Relaxed crystal structures

Pb4Sb3 (R-3m), relaxed in rev-vdW-DF2:
{"group": "R-3m", "cell": {"a": 4.503, "c": 39.476}, "sites": [["Pb", "6c", 0, 0, 0.1365], ["Pb", "6c", 0, 0, 0.2886], ["Sb", "3a", 0, 0, 0], ["Sb", "6c", 0, 0, 0.4299]]}

Sn4Sb3 (R-3m), relaxed in rev-vdW-DF2:
{"group": "R-3m", "cell": {"a": 4.377, "c": 37.76}, "sites": [["Sn", "6c", 0, 0, 0.1393], ["Sn", "6c", 0, 0, 0.2875], ["Sb", "3a", 0, 0, 0], ["Sb", "6c", 0, 0, 0.4308]]}

Ga5Sb2 (R-3m), relaxed in rev-vdW-DF2:
{"group": "R-3m", "cell": {"a": 4.086, "c": 33.051}, "sites": [["Ga", "6c", 0, 0, 0.1437], ["Ga", "6c", 0, 0, 0.2884], ["Ga", "3a", 0, 0, 0], ["Sb", "6c", 0, 0, 0.4264]]}

Sn5Sb2 (R-3m), relaxed in rev-vdW-DF2:
{"group": "R-3m", "cell": {"a": 3.265, "c": 64.285}, "sites": [["Sn", "3a", 0, 0, 0], ["Sn", "6c", 0, 0, 0.0482], ["Sb", "6c", 0, 0, 0.0956], ["Sn", "6c", 0, 0, 0.1438]]}

Sn5Sb2 (R-3m), relaxed in rev-vdW-DF2:
{"group": "R-3m", "cell": {"a": 4.324, "c": 38.125}, "sites": [["Sn", "6c", 0, 0, 0.1402], ["Sn", "6c", 0, 0, 0.2871], ["Sn", "3a", 0, 0, 0], ["Sb", "6c", 0, 0, 0.43]]}

Au5Sb2 (R-3m), relaxed in rev-vdW-DF2:
{"group": "R-3m", "cell": {"a": 4.071, "c": 31.865}, "sites": [["Au", "3a", 0, 0, 0], ["Au", "6c", 0, 0, 0.1456], ["Sb", "6c", 0, 0, 0.2804], ["Au", "6c", 0, 0, 0.4342]]}

Ag5Sb2 (R-3m), relaxed in rev-vdW-DF2:
{"group": "R-3m", "cell": {"a": 4.785, "c": 21.403}, "sites": [["Ag", "3a", 0, 0, 0], ["Ag", "6c", 0, 0, 0.1385], ["Sb", "6c", 0, 0, 0.2733], ["Ag", "6c", 0, 0, 0.4339]]}

Ge3Sb4 (R-3m), relaxed in rev-vdW-DF2:
{"group": "R-3m", "cell": {"a": 4.184, "c": 35.453}, "sites": [["Ge", "3a", 0, 0, 0], ["Sb", "6c", 0, 0, 0.2856], ["Ge", "6c", 0, 0, 0.423], ["Sb", "6c", 0, 0, 0.1423]]}

Pd3Sb2Te2 (R-3m), relaxed in rev-vdW-DF2:
{"group": "R-3m", "cell": {"a": 4.09, "c": 33.966}, "sites": [["Pd", "3a", 0, 0, 0], ["Pd", "6c", 0, 0, 0.0836], ["Sb", "6c", 0, 0, 0.3766], ["Te", "6c", 0, 0, 0.2101]]}

Au4Sb3 (R-3m), relaxed in rev-vdW-DF2:
{"group": "R-3m", "cell": {"a": 4.029, "c": 34.116}, "sites": [["Sb", "3a", 0, 0, 0], ["Au", "6c", 0, 0, 0.2848], ["Sb", "6c", 0, 0, 0.4312], ["Au", "6c", 0, 0, 0.144]]}

In2Sn2Sb3 (R-3m), relaxed in rev-vdW-DF2:
{"group": "R-3m", "cell": {"a": 4.343, "c": 37.544}, "sites": [["Sn", "6c", 0, 0, 0.1397], ["In", "6c", 0, 0, 0.2881], ["Sb", "3a", 0, 0, 0], ["Sb", "6c", 0, 0, 0.4297]]}

In4Sb3 (R-3m), relaxed in rev-vdW-DF2:
{"group": "R-3m", "cell": {"a": 4.366, "c": 36.537}, "sites": [["In", "6c", 0, 0, 0.1403], ["In", "6c", 0, 0, 0.2861], ["Sb", "3a", 0, 0, 0], ["Sb", "6c", 0, 0, 0.4292]]}

Cd2Sn2Sb3 (R-3m), relaxed in rev-vdW-DF2:
{"group": "R-3m", "cell": {"a": 4.29, "c": 37.421}, "sites": [["Sn", "6c", 0, 0, 0.1379], ["Cd", "6c", 0, 0, 0.2893], ["Sb", "3a", 0, 0, 0], ["Sb", "6c", 0, 0, 0.4282]]}
